Relaxed structures: Pnma Bi2S3(100) on I-42d CuInS2(110)

2 cells of Bi2S3(100) on 2 of CuInS2(110), with [010] along [1-10]; the film is strained by +0.0% and −2.5% in the plane and +1.5% along its normal. The learned potential PET-MAD placed the film on the substrate, for up to three pairs of terminations. DFT then relaxed up to 6 Å on each side of the interface, with the rest of the substrate held and the rest of the film rigid, and the same atoms of each slab alone.

The interface (32 Bi, 24 Cu, 24 In and 96 S atoms), relaxed in r2SCAN+rVV10:
176
Lattice="4.4591 6.3681 0 -9.0945 6.3681 0 0 0 60.48" pbc="T T F"
S 1.046 3.769 7.133
S -1.272 10.137 7.133
S -1.075 0.843 7.257
S -3.393 7.211 7.257
Cu -0.854 2.984 7.933
In -5.427 5.997 7.865
In 1.35 5.997 7.865
Cu -3.172 9.352 7.933
Cu -4.719 3.312 9.115
Cu 2.058 3.312 9.115
S -2.435 3.916 9.202
S -4.753 10.284 9.202
In -9.027 6.399 9.282
In -2.251 6.399 9.282
S -6.765 7.344 9.422
S 0.012 7.344 9.422
S -5.639 4.064 11.107
S 1.138 4.064 11.107
In -1.183 3.179 11.216
Cu -5.688 6.367 11.216
Cu 1.089 6.367 11.216
In -3.501 9.547 11.216
S -3.504 7.072 11.342
S 3.273 7.072 11.342
S -6.908 7.072 13.053
S -0.131 7.072 13.053
Cu 0 0 13.166
In -4.547 3.184 13.166
In 2.229 3.184 13.166
Cu -2.318 6.368 13.166
S -2.231 4.072 13.279
S -4.549 10.441 13.279
S -1.072 0.888 14.997
S -3.39 7.256 14.997
Cu -1.159 3.184 15.11
In -5.706 6.368 15.11
In 1.071 6.368 15.11
Cu -3.477 9.552 15.11
S 1.028 3.888 15.222
S -1.29 10.256 15.222
S -2.36 3.888 16.94
S -4.678 10.256 16.94
In 0 0 17.053
Cu -4.547 3.184 17.053
Cu 2.23 3.184 17.053
In -2.318 6.368 17.053
S -6.778 7.256 17.166
S -0.001 7.257 17.166
S -5.619 4.072 18.884
S 1.157 4.073 18.884
In -1.159 3.184 18.997
Cu -5.706 6.368 18.997
Cu 1.071 6.368 18.997
In -3.477 9.552 18.997
S -3.519 7.072 19.109
S 3.257 7.072 19.109
S -6.908 7.072 20.827
S -0.131 7.072 20.827
Cu 0 0 20.94
In -4.547 3.184 20.94
In 2.23 3.184 20.94
Cu -2.318 6.368 20.94
S -2.231 4.072 21.053
S -4.549 10.441 21.053
S -1.072 0.888 22.771
S -3.39 7.256 22.771
Cu -1.159 3.184 22.884
In -5.706 6.368 22.884
In 1.071 6.368 22.884
Cu -3.477 9.552 22.884
S 1.028 3.888 22.996
S -1.29 10.256 22.996
S -2.388 3.903 24.671
S -4.647 10.234 24.739
Cu -6.839 9.534 24.823
In -4.625 12.719 24.806
Cu -4.578 3.227 24.875
In -2.358 6.377 24.868
S -0.043 7.289 24.904
S -6.764 7.234 24.973
S 1.106 4.135 26.563
In -1.208 3.201 26.738
S -5.542 4.134 26.757
Cu 0.963 6.439 26.764
S 3.193 7.072 26.809
In -3.336 9.562 26.764
S -3.547 7.101 26.947
Cu -5.768 6.455 26.956
In -6.656 9.197 28.1
Cu -4.422 12.525 28.178
Cu -2.241 6.366 28.736
S -0.063 6.934 28.677
In 0.097 9.311 28.676
S -2.183 4.067 28.769
S -4.615 10.384 28.79
S -6.953 6.953 28.873
S -3.086 6.909 30.824
S -5.327 3.736 30.944
Bi -5.62 6.357 31.609
Bi -3.417 9.465 31.621
S -1.806 3.603 32
S 0.45 6.838 31.989
S -8.277 5.795 32.885
S -6.04 8.979 32.883
Bi -1.71 5.944 33.17
Bi 0.583 9.079 33.311
Bi 0.235 2.216 33.733
Bi 2.454 5.39 33.735
S -4.757 5.71 34.01
S -2.532 8.883 34
S 0.177 4.619 34.933
S -2.017 1.414 34.973
Bi -7.289 5.108 35.251
Bi -5.043 8.268 35.279
S -7.68 7.757 35.946
S -5.459 10.932 35.944
S -2.092 6.196 36.76
S 0.138 9.38 36.76
Bi -1.731 3.571 37.384
Bi 0.498 6.755 37.384
S -5.496 6.23 37.797
S -3.267 9.415 37.797
S -1.378 0.969 38.693
S 0.851 4.153 38.693
Bi -5.511 3.867 39.035
Bi -3.282 7.051 39.035
Bi -7.578 7.673 39.428
Bi -5.348 10.857 39.428
S -2.616 4.21 39.774
S -0.387 7.394 39.774
S -5.361 8.496 40.668
S -3.131 11.68 40.668
Bi -2.262 1.601 41.085
Bi -0.032 4.785 41.085
S 0.333 2.156 41.707
S 2.562 5.34 41.707
S -5.337 3.754 42.536
S -3.107 6.938 42.536
Bi -5.7 6.378 43.162
Bi -3.47 9.562 43.162
S -1.929 3.718 43.57
S 0.3 6.902 43.57
S -6.055 8.98 44.471
S -3.826 12.164 44.471
Bi -1.916 6.083 44.81
Bi 0.314 9.267 44.81
Bi 0.147 2.273 45.206
Bi 2.377 5.457 45.206
S -4.814 5.74 45.553
S -2.584 8.924 45.553
S -2.069 1.452 46.441
S 0.161 4.636 46.441
Bi -5.17 8.347 46.86
Bi -2.94 11.531 46.86
S -7.761 7.793 47.487
S -5.532 10.977 47.487
S -2.061 6.186 48.277
S 0.168 9.37 48.277
Bi -1.68 3.544 48.942
Bi 0.55 6.728 48.942
S -5.503 6.225 49.338
S -3.273 9.409 49.338
S 0.888 4.122 50.219
S 3.117 7.306 50.219
Bi -3.233 7.005 50.525
Bi -1.003 10.189 50.525
Bi -7.372 7.535 51.17
Bi -5.143 10.719 51.17
S -2.633 4.217 51.302
S -0.404 7.401 51.302
S -7.467 5.228 52.406
S -5.237 8.412 52.406
Bi -2.161 1.513 52.559
Bi 0.069 4.697 52.559
S 0.303 2.161 53.348
S 2.532 5.345 53.348

The strained slab of Pnma Bi2S3(100) alone (32 Bi and 48 S atoms), relaxed in r2SCAN+rVV10:
80
Lattice="4.4591 6.3681 0 -9.0945 6.3681 0 0 0 35.84" pbc="T T F"
S -3.095 6.896 6.697
S -0.865 10.08 6.697
Bi -5.562 6.25 7.482
Bi -3.332 9.434 7.482
S -1.779 3.602 7.638
S 0.45 6.786 7.638
S -6.046 8.962 8.737
S -3.817 12.146 8.737
Bi -1.688 5.91 8.873
Bi 0.542 9.094 8.872
Bi 0.218 2.202 9.528
Bi 2.447 5.386 9.528
S -4.758 5.687 9.828
S -2.528 8.871 9.828
S 0.173 4.607 10.709
S 2.402 7.791 10.709
Bi -5.098 8.297 11.103
Bi -2.868 11.48 11.104
S -7.715 7.758 11.768
S -5.486 10.942 11.768
S -2.083 6.172 12.561
S 0.146 9.356 12.561
Bi -1.723 3.547 13.185
Bi 0.507 6.731 13.185
S -5.487 6.207 13.598
S -3.258 9.391 13.598
S 0.86 4.129 14.494
S 3.09 7.313 14.494
Bi -3.273 7.028 14.836
Bi -1.043 10.211 14.836
Bi -7.569 7.649 15.229
Bi -5.339 10.833 15.229
S -2.607 4.186 15.575
S -0.378 7.37 15.575
S -5.352 8.473 16.47
S -3.123 11.657 16.47
Bi -2.253 1.577 16.886
Bi -0.023 4.761 16.886
S 0.342 2.132 17.508
S 2.571 5.316 17.508
S -5.328 3.73 18.337
S -3.098 6.914 18.337
Bi -5.691 6.354 18.963
Bi -3.461 9.538 18.963
S -1.92 3.694 19.371
S 0.309 6.878 19.371
S -6.047 8.957 20.273
S -3.817 12.14 20.273
Bi -1.907 6.059 20.611
Bi 0.323 9.243 20.611
Bi 0.156 2.249 21.007
Bi 2.385 5.433 21.007
S -4.805 5.716 21.354
S -2.575 8.9 21.354
S 0.17 4.612 22.242
S 2.399 7.796 22.242
Bi -5.161 8.323 22.661
Bi -2.932 11.508 22.661
S -7.752 7.769 23.288
S -5.523 10.954 23.288
S -2.052 6.162 24.078
S 0.177 9.346 24.078
Bi -1.671 3.52 24.743
Bi 0.559 6.704 24.743
S -5.494 6.201 25.139
S -3.264 9.385 25.139
S 0.896 4.098 26.02
S 3.126 7.282 26.02
Bi -3.224 6.981 26.326
Bi -0.994 10.165 26.326
Bi -7.363 7.511 26.971
Bi -5.134 10.695 26.971
S -2.625 4.194 27.103
S -0.395 7.378 27.103
S -5.228 8.388 28.207
S -2.999 11.572 28.207
Bi 0.077 4.673 28.36
Bi 2.307 7.857 28.36
S 0.312 2.138 29.149
S 2.541 5.322 29.149
